Relaxed structures from a DFT study of C at the Σ7 (111) twist grain boundary in fcc Cu

They can include metastable forms and reference structures, such as a clean host or a free molecule. Learned potentials proposed many of the starting structures, and made any amorphous part.

A slab (CCu273), relaxed in r2SCAN with the first 42 atoms held:
274
Lattice="10.0342 5.7932 0 -10.0342 5.7932 0 0 0 37.83" pbc="T T F"
Cu -1.196 1.985 16.758
Cu 1.238 2.7 16.771
Cu -3.12 3.577 16.845
Cu 3.57 3.576 16.845
Cu -7.377 4.401 16.824
Cu -0.688 4.401 16.824
Cu 6.002 4.401 16.824
Cu -5.055 5.263 16.818
Cu 1.634 5.263 16.818
Cu 8.324 5.262 16.818
Cu -9.389 6.02 16.764
Cu -2.7 6.02 16.764
Cu 3.989 6.02 16.764
Cu -6.956 6.858 16.823
Cu -0.267 6.858 16.823
Cu 6.422 6.858 16.823
Cu -4.541 7.778 16.758
Cu 2.148 7.778 16.758
Cu -2.107 8.493 16.771
Cu 4.583 8.493 16.771
Cu 0.225 9.37 16.845
Cu -6.488 5.548 18.933
Cu 0.201 5.548 18.933
Cu 6.891 5.547 18.933
Cu -1.233 1.346 19.019
Cu -3.642 2.269 18.954
Cu 3.047 2.269 18.954
Cu 0.613 3.101 19.006
Cu -1.733 3.868 18.957
Cu 4.956 3.868 18.957
Cu -4.057 4.72 18.957
Cu 2.633 4.72 18.957
Cu -8.827 6.426 19.011
Cu -2.138 6.426 19.011
Cu 4.552 6.426 19.011
Cu -4.577 7.139 19.019
Cu 2.112 7.139 19.019
Cu -0.297 8.062 18.954
Cu -2.732 8.894 19.006
Cu 3.957 8.894 19.006
Cu 1.612 9.661 18.957
Cu -0.712 10.513 18.957
C 4.034 6.053 5.505
Cu 3.007 4.861 6.43
Cu 5.582 5.754 6.427
Cu 3.522 7.541 6.429
Cu 0.213 1.633 6.523
Cu 2.586 2.43 6.526
Cu -4.079 2.481 6.499
Cu -1.707 3.294 6.519
Cu 5.002 3.279 6.501
Cu 0.655 4.095 6.523
Cu -6.001 4.168 6.524
Cu -3.606 4.953 6.516
Cu -7.912 5.781 6.524
Cu -1.223 5.776 6.516
Cu -5.514 6.613 6.519
Cu 1.154 6.603 6.5
Cu 7.898 6.606 6.525
Cu -3.127 7.427 6.516
Cu -0.736 8.251 6.519
Cu 1.626 9.12 6.526
Cu -2.611 9.895 6.524
Cu -0.258 10.744 6.524
Cu 2.123 3.842 8.548
Cu 4.514 4.681 8.532
Cu 6.909 5.497 8.547
Cu 2.615 6.324 8.53
Cu 4.986 7.148 8.53
Cu -3.606 8.813 8.549
Cu 3.083 8.814 8.546
Cu -0.737 0.531 8.571
Cu 1.644 1.36 8.572
Cu -2.66 2.185 8.553
Cu -0.271 3.01 8.566
Cu -4.566 3.844 8.55
Cu -2.177 4.67 8.558
Cu -6.475 5.509 8.569
Cu 0.218 5.497 8.55
Cu -4.084 6.33 8.557
Cu -1.693 7.152 8.557
Cu -5.997 7.99 8.554
Cu 0.701 7.978 8.554
Cu -1.209 9.633 8.568
Cu 1.171 10.468 8.573
Cu -1.22 1.912 10.616
Cu 1.173 2.745 10.616
Cu -3.128 3.566 10.613
Cu 3.562 3.575 10.605
Cu -7.423 4.393 10.617
Cu -0.738 4.396 10.612
Cu 5.947 4.396 10.601
Cu -5.035 5.224 10.611
Cu 1.656 5.229 10.601
Cu 8.339 5.223 10.616
Cu -2.649 6.05 10.608
Cu -9.338 6.05 10.623
Cu 4.041 6.05 10.606
Cu -6.95 6.882 10.619
Cu -0.26 6.879 10.612
Cu 6.422 6.875 10.602
Cu -4.563 7.707 10.61
Cu 2.135 7.702 10.6
Cu -2.173 8.533 10.61
Cu 4.52 8.529 10.599
Cu 0.22 9.358 10.62
Cu 0.22 1.641 12.672
Cu -4.083 2.469 12.676
Cu 2.609 2.474 12.676
Cu -1.691 3.294 12.678
Cu 4.997 3.294 12.675
Cu -5.984 4.123 12.669
Cu 0.705 4.131 12.669
Cu -3.598 4.95 12.676
Cu 3.09 4.953 12.675
Cu -7.902 5.774 12.679
Cu -1.213 5.776 12.673
Cu 5.475 5.773 12.672
Cu -5.517 6.609 12.675
Cu 1.174 6.61 12.672
Cu 7.856 6.608 12.672
Cu -3.125 7.433 12.666
Cu 3.566 7.434 12.666
Cu -0.739 8.264 12.68
Cu 1.656 9.083 12.675
Cu -2.647 9.919 12.67
Cu -0.256 10.744 12.683
Cu -0.744 0.545 14.724
Cu 1.657 1.353 14.727
Cu -2.658 2.195 14.746
Cu -0.238 3.03 14.723
Cu -4.545 3.859 14.747
Cu 2.143 3.86 14.749
Cu -2.158 4.661 14.746
Cu 4.531 4.661 14.746
Cu -6.465 5.503 14.738
Cu 0.223 5.506 14.737
Cu 6.912 5.504 14.738
Cu -4.087 6.337 14.724
Cu 2.604 6.338 14.724
Cu -1.69 7.144 14.727
Cu 5.001 7.144 14.726
Cu -6.002 7.988 14.746
Cu 0.687 7.988 14.746
Cu -3.586 8.819 14.723
Cu 3.107 8.82 14.724
Cu -1.204 9.653 14.748
Cu 1.187 10.452 14.746
Cu -3.145 3.612 21.041
Cu 3.544 3.612 21.04
Cu -5.528 4.455 21.031
Cu 1.161 4.455 21.031
Cu -7.916 5.259 21.03
Cu -1.227 5.258 21.03
Cu 5.463 5.259 21.03
Cu -6.028 6.922 21.034
Cu 0.661 6.922 21.034
Cu 7.351 6.922 21.034
Cu 0.2 9.405 21.04
Cu -2.183 10.248 21.031
Cu -0.266 0.297 21.055
Cu 1.63 1.974 21.053
Cu -0.767 2.78 21.053
Cu -3.611 6.091 21.055
Cu 3.078 6.091 21.055
Cu -1.714 7.767 21.053
Cu 4.975 7.767 21.053
Cu -4.111 8.573 21.052
Cu 2.578 8.573 21.052
Cu 0.196 1.68 23.114
Cu -2.196 2.504 23.107
Cu -4.581 3.34 23.108
Cu 2.108 3.34 23.107
Cu -6.968 4.162 23.104
Cu -0.278 4.162 23.103
Cu 6.411 4.162 23.103
Cu -2.666 4.987 23.108
Cu 4.023 4.987 23.108
Cu -5.06 5.82 23.105
Cu 1.63 5.82 23.105
Cu 8.319 5.82 23.105
Cu -7.451 6.643 23.104
Cu -0.762 6.643 23.105
Cu 5.928 6.643 23.104
Cu -3.148 7.473 23.114
Cu 3.541 7.473 23.114
Cu -5.541 8.298 23.107
Cu 1.148 8.298 23.107
Cu -1.237 9.133 23.107
Cu 0.679 10.78 23.108
Cu -1.239 1.402 25.175
Cu -3.629 2.229 25.172
Cu 3.061 2.229 25.173
Cu 0.673 3.058 25.174
Cu -1.715 3.883 25.172
Cu 4.974 3.883 25.172
Cu -4.105 4.713 25.173
Cu 2.585 4.713 25.173
Cu -6.494 5.54 25.171
Cu 0.195 5.539 25.17
Cu 6.885 5.54 25.171
Cu -8.883 6.367 25.175
Cu -2.194 6.367 25.175
Cu 4.496 6.367 25.174
Cu -4.584 7.195 25.175
Cu 2.106 7.195 25.174
Cu -0.284 8.022 25.172
Cu -2.671 8.851 25.174
Cu 4.018 8.851 25.175
Cu 1.63 9.676 25.172
Cu -0.76 10.507 25.173
Cu -0.287 0.296 27.239
Cu 1.624 1.951 27.239
Cu -0.764 2.779 27.239
Cu -3.154 3.606 27.237
Cu 3.536 3.607 27.238
Cu -5.543 4.435 27.238
Cu 1.147 4.434 27.238
Cu -7.931 5.261 27.238
Cu -1.242 5.261 27.237
Cu 5.447 5.261 27.238
Cu -3.632 6.089 27.239
Cu 3.058 6.089 27.239
Cu -6.021 6.917 27.238
Cu 0.668 6.916 27.238
Cu 7.358 6.917 27.238
Cu -1.72 7.744 27.239
Cu 4.969 7.744 27.239
Cu -4.109 8.572 27.239
Cu 2.581 8.572 27.239
Cu 0.191 9.4 27.238
Cu -2.198 10.228 27.238
Cu 0.193 1.67 29.298
Cu -2.197 2.497 29.297
Cu -4.586 3.325 29.297
Cu 2.104 3.325 29.297
Cu -6.974 4.153 29.298
Cu -0.285 4.153 29.297
Cu 6.404 4.153 29.297
Cu -2.674 4.98 29.297
Cu 4.015 4.98 29.297
Cu -5.064 5.808 29.298
Cu 1.626 5.808 29.297
Cu 8.315 5.808 29.297
Cu -7.452 6.635 29.298
Cu -0.763 6.635 29.297
Cu 5.926 6.635 29.297
Cu -3.152 7.463 29.298
Cu 3.538 7.463 29.298
Cu -5.541 8.291 29.297
Cu 1.148 8.291 29.297
Cu -1.241 9.118 29.297
Cu 0.671 10.774 29.297
Cu -1.239 1.393 31.339
Cu -3.628 2.22 31.339
Cu 3.062 2.22 31.339
Cu 0.673 3.048 31.339
Cu -1.717 3.875 31.338
Cu 4.973 3.876 31.339
Cu -4.106 4.703 31.339
Cu 2.584 4.703 31.339
Cu -6.495 5.531 31.34
Cu 0.195 5.531 31.338
Cu 6.884 5.531 31.34
Cu -8.884 6.358 31.34
Cu -2.195 6.358 31.339
Cu 4.495 6.358 31.34
Cu -4.584 7.186 31.34
Cu 2.106 7.186 31.339
Cu -0.283 8.013 31.338
Cu -2.672 8.841 31.339
Cu 4.017 8.841 31.34
Cu 1.628 9.669 31.339
Cu -0.761 10.496 31.339
